Relaxed structures from a DFT study of a C vacancy near the interface of SiO2 on the polar faces of 4H-SiC

They can include metastable forms and reference structures, such as a clean host or a free molecule. Learned potentials proposed many of the starting structures, and made any amorphous part.

A periodic cell (C90H8O63Si120, charge -3, net moment 1 μB), relaxed in r2SCAN:
281
Lattice="11.0972 0 0 -0.4268 11.089 0 -0.8096 0.6209 25.9901" pbc="T T T"
C 4.059 4.64 0.489
C 4.936 1.64 0.639
C 3.17 7.637 0.619
C 7.965 1.055 0.734
C 1.893 2.391 0.749
C 0.975 5.304 0.726
C 6.162 6.868 0.689
C 8.279 9.036 0.693
C 10.852 0.116 0.753
C 10.012 3.066 0.77
C 7.031 3.9 0.771
C 9.185 6.075 0.808
C 0.185 8.297 0.796
C 5.305 9.822 0.777
C 2.317 10.573 0.756
Si 3.631 2.905 1.232
Si 2.762 5.86 1.175
Si 5.732 5.137 1.296
Si 4.882 8.089 1.335
Si 1.895 8.828 1.342
Si 7.037 10.328 1.279
Si 1.453 0.677 1.383
Si 6.593 2.186 1.351
Si 0.607 3.575 1.386
Si 8.738 4.325 1.382
Si -0.223 6.593 1.435
Si 7.854 7.331 1.351
Si 9.984 9.509 1.377
Si 4.037 11.052 1.361
Si 9.648 1.375 1.495
C 2.756 5.847 3.119
C 6.595 2.157 3.228
C 3.62 2.904 3.159
C 5.731 5.119 3.19
C 7.878 7.323 3.23
C 4.88 8.08 3.212
C 1.909 8.809 3.225
C 7.038 10.312 3.188
C 4.04 11.044 3.234
C 1.474 0.67 3.257
C 9.601 1.395 3.325
C 0.62 3.616 3.256
C 8.74 4.36 3.253
C -0.22 6.581 3.281
C 10.004 9.529 3.256
Si 5.313 3.391 3.836
Si 2.337 4.133 3.821
Si 4.45 6.348 3.816
Si 1.501 7.072 3.85
Si 6.592 8.578 3.833
Si 6.18 0.432 3.859
Si 3.187 1.18 3.858
Si 0.212 1.9 3.905
Si 8.3 2.632 3.889
Si 10.452 4.849 3.889
Si 7.442 5.597 3.854
Si 9.586 7.809 3.886
Si 3.611 9.314 3.866
Si 0.627 10.031 3.882
Si 8.725 10.762 3.896
C 6.176 0.419 5.748
C 5.317 3.383 5.737
C 2.348 4.128 5.728
C 7.447 5.598 5.742
C 4.458 6.344 5.721
C 1.498 7.076 5.743
C 6.595 8.565 5.732
C 3.19 1.173 5.756
C 0.208 1.897 5.785
C 8.305 2.635 5.764
C 10.449 4.852 5.766
C 9.589 7.81 5.768
C 3.613 9.306 5.756
C 0.628 10.03 5.773
C 8.731 10.756 5.775
Si 1.49 0.671 6.411
Si 9.587 1.397 6.389
Si 6.594 2.141 6.378
Si 3.616 2.896 6.388
Si 0.646 3.629 6.383
Si 8.734 4.364 6.376
Si 5.733 5.113 6.363
Si 2.767 5.847 6.386
Si -0.21 6.582 6.376
Si 7.869 7.33 6.368
Si 4.888 8.069 6.376
Si 1.916 8.801 6.399
Si 10.017 9.535 6.405
Si 7.02 10.281 6.4
Si 4.043 11.028 6.399
C 6.595 2.138 8.25
C 8.741 4.366 8.248
C 5.733 5.121 8.242
C -0.204 6.59 8.249
C 7.868 7.339 8.24
C 1.492 0.675 8.295
C 9.588 1.396 8.258
C 3.618 2.896 8.276
C 0.652 3.633 8.259
C 2.766 5.849 8.28
C 4.89 8.071 8.263
C 1.918 8.804 8.283
C 10.021 9.542 8.284
C 7.022 10.287 8.283
C 4.045 11.031 8.283
Si 7 3.869 8.843
Si 9.17 6.123 8.836
Si 7.881 0.925 8.923
Si 4.893 1.666 8.941
Si 1.922 2.403 8.937
Si 10.048 3.111 8.859
Si 4.041 4.614 8.928
Si 1.061 5.351 8.919
Si 6.166 6.844 8.904
Si 3.196 7.574 8.932
Si 0.211 8.312 8.918
Si 8.303 9.056 8.914
Si 5.312 9.794 8.943
Si 2.351 10.53 8.948
Si -0.65 11.273 8.923
C 10.059 3.1 10.716
C 7 3.872 10.687
C 9.171 6.13 10.682
C 7.886 0.929 10.827
C 4.905 1.703 10.822
C 1.921 2.408 10.837
C 4.044 4.621 10.827
C 1.058 5.345 10.825
C 6.166 6.846 10.797
C 3.197 7.574 10.834
C 0.206 8.304 10.803
C 8.307 9.052 10.799
C 5.317 9.792 10.821
C 2.357 10.53 10.821
C -0.654 11.28 10.809
Si 8.742 4.365 11.112
Si 1.506 0.663 11.439
Si 5.775 5.107 11.406
Si -0.247 6.57 11.412
Si 7.883 7.311 11.4
Si 10.02 9.549 11.413
Si 9.595 1.425 11.465
Si 6.61 2.181 11.453
Si 3.621 2.897 11.519
Si 0.618 3.616 11.467
Si 2.773 5.85 11.469
Si 4.895 8.092 11.499
Si 1.918 8.818 11.454
Si 7.013 10.279 11.452
Si 4.091 11.093 11.626
C 8.749 4.343 12.835
C 1.502 0.645 13.285
C 5.816 5.093 13.291
C -0.286 6.525 13.312
C 7.897 7.275 13.296
C 1.859 8.766 13.32
C 10.005 9.559 13.282
C 7.003 10.276 13.328
C 9.595 1.451 13.442
C 6.637 2.201 13.369
C 0.575 3.61 13.416
C 2.78 5.842 13.371
C 4.895 8.069 13.439
C 3.599 2.904 13.456
Si 5.978 0.429 13.818
Si 7.638 5.441 13.804
Si 3.354 0.949 13.935
Si 8.353 2.874 13.88
Si 5.345 3.4 13.948
Si 10.205 4.785 13.859
Si 4.538 6.314 13.936
Si 1.425 7.058 13.91
Si 9.594 7.814 13.851
Si 0.622 10.032 13.893
Si 8.694 10.782 13.934
Si 0.262 1.845 13.998
Si 2.276 4.149 14.03
Si 6.637 8.543 13.964
Si 3.504 9.314 14.173
C 8.727 4.406 15.154
H 1.257 7.073 15.361
O 6.048 0.408 15.499
O 9.535 7.943 15.491
O 0.683 10.199 15.549
O 2.983 1.053 15.602
O 5.516 3.6 15.598
O 4.734 6.129 15.583
O 6.98 8.554 15.61
O 8.723 10.522 15.578
O 0.434 1.64 15.675
O 2.008 4.416 15.664
O 3.226 8.716 15.739
Si 8.477 9.007 16.121
Si 1.577 0.539 16.199
H 8.706 4.447 16.24
Si 5.159 4.874 16.517
Si 6.17 0.685 17.054
H 10.392 1.669 17.061
Si 2.377 5.016 17.116
O 2.35 6.623 17.243
Si 3.003 8.111 17.197
O 7.42 1.693 17.303
O 3.875 4.496 17.442
O 4.867 1.423 17.713
O 6.249 5.255 17.657
O 8.747 8.949 17.699
O 5.97 10.335 17.809
O 1.259 11.463 17.819
O 10.003 1.502 17.937
O 4.468 8.057 17.893
O 2.028 9.003 18.152
Si 8.577 2.097 18.345
O 1.471 4.407 18.32
O 8.679 3.726 18.485
Si 5.536 9.004 18.625
O 8.94 6.449 18.683
Si 8.383 7.962 18.914
Si 1.472 10.297 18.938
O 6.772 8.034 19.026
Si 4.577 2.156 19.123
Si 5.874 4.99 19.244
O 3.017 2.522 19.344
O 5.506 3.427 19.41
Si 8.69 5.031 19.445
Si 1.878 3.603 19.671
O 0.048 10.049 19.664
O 8.153 1.419 19.76
H 4.824 5.865 19.756
O 4.876 9.501 20.009
O 7.227 5.191 20.124
O 0.535 2.894 20.246
O 2.515 10.636 20.166
O 5.018 1.097 20.257
O 9.051 8.554 20.255
O 9.812 4.808 20.586
Si 4.069 10.721 20.662
Si 10.074 9.675 20.806
O 2.403 4.608 20.869
Si 8.64 1.14 21.265
Si -0.529 3.555 21.288
O 9.212 10.95 21.314
O 9.492 2.448 21.727
O 1.046 6.678 21.742
O -0.235 9.01 22.059
O 7.32 0.921 22.195
Si 1.634 5.221 22.166
O 4.503 10.65 22.225
O 0.381 4.204 22.487
Si 0.202 7.629 22.75
Si 5.601 11.513 23.066
O 9.97 6.794 23.195
O 2.522 5.479 23.494
O 5.198 1.564 23.817
O 1.163 7.917 24.023
O 8.844 4.467 24.08
O 4.132 3.706 24.213
O 9.76 2.04 24.313
O 5.064 6.008 24.286
O 3.938 8.206 24.262
O 6.674 8.256 24.265
O 2.374 10.13 24.322
O 8.7 10.391 24.315
O 6.155 10.656 24.302
O -0.004 11.249 24.325
O 2.613 1.599 24.359
Si 9.594 5.881 24.474
Si 3.675 5.176 24.607
Si 4.07 2.212 24.756
Si 5.318 7.524 24.82
Si 2.443 8.578 24.77
Si 7.315 9.679 24.838
Si 1.494 11.334 24.911
Si 9.629 11.635 24.891
Si 8.793 3.135 25.045
O 7.436 2.163 25.311
O -0.087 5.68 25.277
O 8.55 6.774 25.343
H 1.002 3.025 25.644
H 6.255 4.505 25.667
H -0.646 8.872 25.691
H 4.462 10.458 25.676

A periodic cell (C90H8O63Si120, charge -3, net moment 1 μB), relaxed in r2SCAN:
281
Lattice="11.0972 0 0 -0.4268 11.089 0 -0.8096 0.6209 25.9901" pbc="T T T"
C 4.07 4.647 0.489
C 4.948 1.648 0.641
C 3.183 7.644 0.619
C 7.979 1.061 0.735
C 1.906 2.398 0.75
C 0.988 5.311 0.727
C 6.176 6.874 0.686
C 8.293 9.041 0.693
C 10.865 0.123 0.753
C 10.025 3.073 0.77
C 7.044 3.907 0.769
C 9.198 6.081 0.811
C 0.199 8.304 0.797
C 5.318 9.83 0.779
C 2.329 10.58 0.757
Si 3.643 2.913 1.233
Si 2.775 5.867 1.174
Si 5.745 5.144 1.293
Si 4.895 8.096 1.334
Si 1.909 8.835 1.343
Si 7.052 10.335 1.279
Si 1.466 0.686 1.384
Si 6.608 2.193 1.35
Si 0.62 3.582 1.387
Si 8.751 4.331 1.384
Si -0.209 6.6 1.436
Si 7.868 7.337 1.351
Si 9.998 9.516 1.377
Si 4.05 11.059 1.362
Si 9.662 1.382 1.496
C 2.771 5.855 3.119
C 6.612 2.165 3.227
C 3.636 2.912 3.16
C 5.748 5.126 3.188
C 7.895 7.331 3.23
C 4.896 8.088 3.211
C 1.926 8.817 3.226
C 7.056 10.32 3.188
C 4.057 11.052 3.235
C 1.491 0.679 3.259
C 9.618 1.404 3.327
C 0.636 3.624 3.257
C 8.757 4.368 3.254
C -0.203 6.589 3.283
C 10.022 9.538 3.256
Si 5.331 3.399 3.835
Si 2.354 4.142 3.82
Si 4.467 6.355 3.812
Si 6.61 8.586 3.831
Si 6.198 0.44 3.857
Si 3.204 1.189 3.859
Si 0.229 1.908 3.906
Si 8.318 2.64 3.89
Si 10.47 4.859 3.89
Si 7.459 5.604 3.853
Si 1.518 7.082 3.851
Si 9.604 7.818 3.887
Si 3.628 9.322 3.865
Si 0.645 10.04 3.883
Si 8.744 10.77 3.895
C 6.198 0.427 5.746
C 5.337 3.391 5.735
C 2.367 4.138 5.728
C 7.468 5.607 5.74
C 4.478 6.351 5.716
C 1.52 7.089 5.746
C 6.617 8.573 5.729
C 3.211 1.184 5.757
C 0.229 1.907 5.789
C 8.326 2.644 5.766
C 10.469 4.864 5.767
C 9.611 7.821 5.768
C 3.634 9.315 5.755
C 0.649 10.041 5.775
C 8.755 10.765 5.774
Si 1.511 0.681 6.413
Si 9.608 1.405 6.393
Si 6.615 2.149 6.378
Si 3.637 2.906 6.387
Si 0.666 3.64 6.384
Si 8.755 4.374 6.376
Si 5.754 5.121 6.359
Si 2.788 5.857 6.384
Si -0.188 6.594 6.378
Si 7.891 7.339 6.367
Si 4.91 8.074 6.368
Si 1.937 8.815 6.401
Si 10.041 9.545 6.409
Si 7.046 10.289 6.395
Si 4.065 11.038 6.395
C 6.617 2.145 8.249
C 8.763 4.376 8.246
C 5.756 5.129 8.236
C 7.896 7.349 8.238
C 1.517 0.687 8.301
C 9.61 1.404 8.263
C 3.638 2.909 8.276
C 0.672 3.645 8.26
C 2.787 5.861 8.279
C -0.179 6.605 8.252
C 4.916 8.073 8.252
C 1.944 8.822 8.29
C 10.05 9.555 8.29
C 7.053 10.294 8.274
C 4.073 11.041 8.281
Si 7.022 3.876 8.843
Si 9.196 6.132 8.838
Si 7.9 0.93 8.93
Si 4.916 1.681 8.938
Si 1.942 2.42 8.937
Si 10.066 3.121 8.86
Si 4.064 4.629 8.924
Si 1.081 5.364 8.92
Si 6.196 6.848 8.895
Si 3.221 7.587 8.928
Si 0.238 8.325 8.928
Si 8.334 9.064 8.917
Si 5.348 9.792 8.915
Si 2.382 10.549 8.949
Si -0.624 11.285 8.934
C 10.073 3.108 10.715
C 7.017 3.871 10.681
C 9.202 6.137 10.682
C 7.897 0.929 10.83
C 4.914 1.705 10.825
C 1.937 2.435 10.838
C 4.066 4.641 10.823
C 1.077 5.36 10.825
C 6.203 6.845 10.785
C 3.224 7.59 10.828
C 0.246 8.325 10.82
C 8.344 9.06 10.799
C 5.362 9.772 10.778
C 2.4 10.561 10.843
C -0.618 11.298 10.825
Si 8.755 4.372 11.113
Si 5.806 5.11 11.402
Si -0.221 6.587 11.42
Si 7.92 7.318 11.4
Si 10.051 9.567 11.432
Si 1.538 0.701 11.458
Si 9.6 1.432 11.468
Si 6.618 2.179 11.488
Si 3.632 2.931 11.512
Si 0.622 3.634 11.467
Si 2.789 5.87 11.463
Si 4.935 8.075 11.48
Si 1.961 8.843 11.466
Si 7.035 10.275 11.472
Si 4.166 11.048 11.522
C 8.751 4.342 12.834
C 1.559 0.719 13.321
C 5.836 5.102 13.285
C -0.253 6.555 13.32
C 7.941 7.267 13.292
C 1.953 8.854 13.343
C 10.041 9.596 13.305
C 6.959 10.231 13.315
C 9.573 1.451 13.429
C 6.573 2.197 13.353
C 0.561 3.635 13.417
C 2.78 5.896 13.362
C 4.95 7.996 13.406
C 3.572 3.038 13.456
Si 7.651 5.446 13.802
Si 8.295 2.857 13.862
Si 5.369 3.42 13.94
Si 10.195 4.797 13.864
Si 4.56 6.287 13.922
Si 1.457 7.124 13.915
Si 9.624 7.84 13.858
Si 6.676 8.52 13.942
Si 0.678 10.091 13.92
Si 8.632 10.786 13.933
Si 4.947 11.271 13.88
Si 0.219 1.875 14.003
Si 2.239 4.237 14.023
Si 3.285 1.287 14.104
Si 3.691 9.214 14.175
C 8.711 4.406 15.151
H 1.287 7.149 15.365
O 5.903 0.381 15.502
O 9.555 7.962 15.498
O 5.509 3.609 15.597
O 4.723 6.129 15.572
O 6.986 8.514 15.6
O 0.751 10.263 15.575
O 8.693 10.52 15.58
O 2.854 1.305 15.728
O 0.314 1.649 15.683
O 1.965 4.486 15.655
O 3.313 8.72 15.741
Si 8.465 9.002 16.122
H 8.684 4.453 16.237
Si 1.494 0.624 16.263
Si 5.144 4.878 16.514
Si 6.109 0.656 17.038
H 10.271 1.635 17.028
Si 2.358 5.052 17.116
Si 3.026 8.133 17.202
O 7.351 1.682 17.284
O 2.345 6.659 17.25
O 3.848 4.504 17.425
O 6.221 5.271 17.662
O 8.73 8.937 17.703
O 4.82 1.367 17.763
O 5.977 10.317 17.802
O 9.927 1.485 17.926
O 4.465 8.05 17.938
O 1.183 11.507 17.871
O 2.047 9.066 18.108
Si 8.502 2.083 18.335
O 1.454 4.439 18.32
O 8.62 3.711 18.485
Si 5.539 9.01 18.646
O 8.911 6.431 18.673
Si 8.373 7.948 18.918
Si 1.46 10.312 18.947
Si 4.549 2.152 19.143
O 6.766 8.036 19.061
Si 5.843 4.991 19.245
O 2.991 2.537 19.339
O 5.486 3.425 19.389
Si 8.651 5.018 19.441
Si 1.857 3.621 19.664
O 0.047 10.012 19.67
O 8.095 1.41 19.759
H 4.787 5.855 19.762
O 4.883 9.539 20.02
O 7.193 5.193 20.128
O 0.514 2.907 20.23
O 2.503 10.638 20.177
O 4.973 1.134 20.32
O 9.06 8.521 20.259
O 9.776 4.799 20.58
Si 4.054 10.736 20.686
Si 10.064 9.658 20.808
O 2.387 4.615 20.868
Si 8.619 1.128 21.251
Si -0.551 3.554 21.279
O 9.191 10.937 21.285
O 9.48 2.432 21.711
O 1.043 6.685 21.748
O -0.246 9.019 22.076
O 7.314 0.905 22.199
Si 1.619 5.222 22.168
O 4.489 10.642 22.248
O 0.36 4.208 22.477
Si 0.202 7.637 22.758
Si 5.597 11.507 23.075
O 9.972 6.8 23.2
O 2.513 5.47 23.495
O 5.206 1.567 23.826
O 1.171 7.924 24.026
O 8.848 4.472 24.082
O 4.143 3.712 24.213
O 9.773 2.049 24.311
O 5.063 6.017 24.28
O 3.948 8.217 24.262
O 6.686 8.26 24.263
O 2.382 10.138 24.323
O 8.707 10.401 24.314
O 6.158 10.656 24.312
O 0.006 11.255 24.326
O 2.62 1.608 24.362
Si 9.601 5.885 24.477
Si 3.677 5.18 24.603
Si 4.079 2.22 24.759
Si 5.327 7.53 24.817
Si 2.452 8.586 24.771
Si 7.325 9.683 24.839
Si 1.503 11.341 24.913
Si 9.639 11.643 24.89
Si 8.804 3.14 25.046
O 7.45 2.166 25.313
O -0.078 5.684 25.278
O 8.56 6.779 25.347
H 1.015 3.032 25.646
H 6.27 4.511 25.665
H -0.631 8.879 25.692
H 4.475 10.466 25.678

A periodic cell (C90H8O63Si120, charge -2), relaxed in r2SCAN:
281
Lattice="11.0972 0 0 -0.4268 11.089 0 -0.8096 0.6209 25.9901" pbc="T T T"
C 4.056 4.638 0.501
C 4.933 1.637 0.647
C 3.165 7.632 0.621
C 7.959 1.049 0.737
C 0.969 5.308 0.727
C 6.153 6.869 0.696
C 8.272 9.036 0.697
C 10.848 0.12 0.761
C 1.884 2.389 0.759
C 10.012 3.059 0.783
C 7.031 3.897 0.775
C 9.182 6.076 0.81
C 0.181 8.297 0.8
C 5.302 9.823 0.782
C 2.315 10.569 0.758
Si 3.624 2.902 1.241
Si 2.751 5.859 1.176
Si 5.734 5.135 1.297
Si 4.874 8.092 1.337
Si 1.893 8.826 1.348
Si 7.031 10.328 1.279
Si 1.458 0.669 1.386
Si 6.595 2.182 1.355
Si 0.604 3.586 1.389
Si 8.736 4.327 1.392
Si -0.227 6.593 1.438
Si 7.85 7.329 1.354
Si 9.981 9.508 1.381
Si 4.033 11.049 1.37
Si 9.631 1.373 1.499
C 2.752 5.852 3.124
C 6.595 2.159 3.235
C 3.621 2.906 3.162
C 5.728 5.12 3.192
C 7.875 7.329 3.231
C 4.878 8.081 3.216
C 1.907 8.815 3.231
C 7.034 10.321 3.192
C 4.036 11.044 3.243
C 1.47 0.676 3.26
C 9.604 1.396 3.329
C 0.62 3.617 3.261
C 8.737 4.366 3.259
C -0.22 6.581 3.286
C 10 9.53 3.258
Si 2.342 4.135 3.83
Si 4.45 6.351 3.835
Si 6.591 8.58 3.848
Si 6.171 0.438 3.875
Si 3.187 1.186 3.871
Si 0.213 1.903 3.932
Si 8.3 2.642 3.898
Si 5.311 3.396 3.853
Si 10.447 4.853 3.899
Si 7.439 5.603 3.861
Si 1.499 7.082 3.861
Si 9.583 7.813 3.896
Si 3.608 9.316 3.88
Si 0.621 10.035 3.892
Si 8.726 10.759 3.91
C 5.317 3.392 5.744
C 2.347 4.138 5.733
C 7.446 5.606 5.744
C 4.458 6.357 5.731
C 1.498 7.087 5.749
C 6.592 8.576 5.741
C 6.173 0.428 5.76
C 3.189 1.183 5.765
C 0.207 1.905 5.799
C 8.303 2.643 5.768
C 10.449 4.86 5.769
C 9.588 7.817 5.77
C 3.612 9.317 5.767
C 0.627 10.04 5.778
C 8.725 10.764 5.784
Si 1.491 0.676 6.43
Si 9.582 1.405 6.401
Si 6.591 2.149 6.395
Si 3.617 2.905 6.404
Si 0.645 3.639 6.396
Si 8.733 4.372 6.384
Si 5.733 5.124 6.376
Si 2.767 5.857 6.398
Si -0.21 6.59 6.386
Si 7.867 7.338 6.378
Si 4.888 8.082 6.399
Si 1.915 8.813 6.416
Si 10.015 9.541 6.414
Si 7.013 10.289 6.423
Si 4.042 11.038 6.424
C 8.741 4.372 8.248
C 5.733 5.129 8.247
C 7.867 7.344 8.242
C 1.492 0.679 8.309
C 9.582 1.404 8.26
C 6.591 2.144 8.261
C 3.619 2.903 8.286
C 0.651 3.641 8.263
C 2.765 5.858 8.284
C -0.203 6.598 8.252
C 4.892 8.085 8.284
C 1.92 8.817 8.294
C 10.019 9.546 8.284
C 7.012 10.292 8.306
C 4.043 11.041 8.306
Si 9.171 6.129 8.842
Si 7.878 0.931 8.939
Si 1.921 2.412 8.946
Si 10.046 3.117 8.866
Si 7.001 3.876 8.853
Si 4.04 4.624 8.937
Si 1.061 5.359 8.927
Si 6.166 6.851 8.917
Si 3.197 7.583 8.948
Si 0.214 8.319 8.926
Si 8.303 9.058 8.921
Si -0.658 11.277 8.924
Si 4.891 1.671 8.974
Si 5.298 9.81 9.002
Si 2.358 10.541 8.992
C 10.059 3.103 10.719
C 7.008 3.88 10.691
C 9.178 6.133 10.683
C 7.882 0.933 10.837
C 4.91 1.736 10.849
C 1.917 2.417 10.839
C 4.042 4.639 10.829
C 1.06 5.351 10.826
C 6.171 6.847 10.804
C 3.201 7.582 10.841
C 0.213 8.308 10.805
C 8.311 9.048 10.797
C -0.675 11.282 10.797
C 5.299 9.813 10.891
C 2.357 10.544 10.861
Si 8.747 4.37 11.119
Si 1.479 0.665 11.415
Si 5.779 5.109 11.413
Si -0.241 6.576 11.415
Si 7.888 7.308 11.404
Si 10.023 9.547 11.409
Si 9.588 1.43 11.472
Si 6.615 2.194 11.463
Si 3.619 2.92 11.516
Si 0.616 3.625 11.471
Si 2.772 5.863 11.474
Si 4.901 8.097 11.514
Si 1.928 8.831 11.463
Si 7.018 10.273 11.456
Si 4.09 11.229 11.857
C 8.757 4.345 12.84
C 1.396 0.662 13.252
C 5.822 5.072 13.296
C -0.273 6.528 13.31
C 7.913 7.261 13.296
C 1.887 8.774 13.326
C 10.027 9.546 13.275
C 7.089 10.237 13.329
C 6.657 2.202 13.38
C 0.572 3.622 13.417
C 2.78 5.852 13.372
C 4.923 8.03 13.443
C 9.58 1.458 13.455
C 3.583 2.937 13.466
Si 6.14 0.371 13.731
Si 3.166 1.048 13.736
Si 7.644 5.435 13.809
Si 9.608 7.807 13.848
Si 8.356 2.886 13.894
Si 10.209 4.796 13.861
Si 4.547 6.293 13.937
Si 1.434 7.071 13.914
Si 0.63 10.023 13.88
Si 8.746 10.77 13.939
Si 0.228 1.867 14.003
Si 5.351 3.386 13.961
Si 2.264 4.175 14.041
Si 6.664 8.515 13.968
Si 3.566 9.272 14.191
C 8.738 4.418 15.16
O 5.913 0.454 15.396
O 3.025 0.965 15.44
H 1.258 7.077 15.364
O 9.557 7.937 15.485
O 0.682 10.193 15.531
O 5.52 3.591 15.608
O 4.723 6.114 15.583
O 7.005 8.548 15.612
O 8.751 10.52 15.581
O 0.486 1.652 15.668
O 1.986 4.419 15.671
O 3.242 8.69 15.749
Si 1.628 0.527 16.144
Si 8.504 9.002 16.119
H 8.719 4.464 16.245
Si 5.151 4.866 16.522
Si 6.119 0.674 16.966
H 10.403 1.652 17.051
Si 2.366 5.003 17.127
O 7.404 1.639 17.235
Si 3 8.086 17.205
O 2.337 6.606 17.254
O 3.866 4.477 17.44
O 4.843 1.419 17.672
O 6.238 5.267 17.656
O 8.784 8.947 17.693
O 5.914 10.309 17.697
O 1.341 11.466 17.764
O 9.984 1.482 17.911
O 4.455 8.023 17.919
O 2.014 8.986 18.138
Si 8.545 2.063 18.296
O 1.466 4.388 18.333
O 8.637 3.695 18.447
O 8.935 6.424 18.649
Si 5.543 8.998 18.582
Si 8.402 7.945 18.889
Si 1.493 10.303 18.904
O 6.792 8.045 18.985
Si 4.585 2.148 19.093
Si 5.875 4.982 19.24
O 3.029 2.511 19.345
O 5.521 3.413 19.375
Si 8.682 5.002 19.405
O 0.064 10.089 19.639
O 8.129 1.391 19.721
Si 1.883 3.58 19.676
H 4.822 5.841 19.774
O 4.935 9.523 19.982
O 7.233 5.18 20.112
O 2.544 10.626 20.131
O 5.042 1.096 20.226
O 9.091 8.525 20.228
O 0.548 2.856 20.252
O 9.818 4.772 20.533
Si 4.094 10.721 20.628
Si 10.089 9.674 20.769
O 2.398 4.584 20.882
Si 8.628 1.12 21.224
Si -0.536 3.529 21.262
O 9.199 10.928 21.283
O 9.477 2.426 21.702
O 1.047 6.666 21.747
O -0.22 9.012 22.033
O 7.319 0.908 22.179
Si 1.616 5.201 22.166
O 4.496 10.653 22.204
O 0.351 4.196 22.476
Si 0.201 7.632 22.734
Si 5.599 11.505 23.045
O 9.968 6.801 23.197
O 2.498 5.454 23.507
O 5.202 1.552 23.821
O 1.154 7.921 24.02
O 8.826 4.473 24.102
O 4.141 3.703 24.234
O 9.764 2.046 24.317
O 5.052 6.006 24.297
O 3.934 8.205 24.266
O 6.673 8.248 24.281
O 2.375 10.129 24.334
O 8.701 10.391 24.332
O 6.151 10.648 24.289
O -0.006 11.252 24.332
O 2.615 1.6 24.372
Si 9.592 5.888 24.471
Si 3.664 5.171 24.605
Si 4.079 2.205 24.755
Si 5.311 7.522 24.822
Si 2.436 8.573 24.764
Si 7.309 9.679 24.836
Si 1.493 11.334 24.91
Si 9.627 11.639 24.89
Si 8.795 3.133 25.049
O 7.441 2.15 25.324
O -0.092 5.676 25.283
O 8.553 6.779 25.35
H 0.992 3.021 25.655
H 6.251 4.503 25.67
H -0.647 8.873 25.695
H 4.461 10.457 25.68
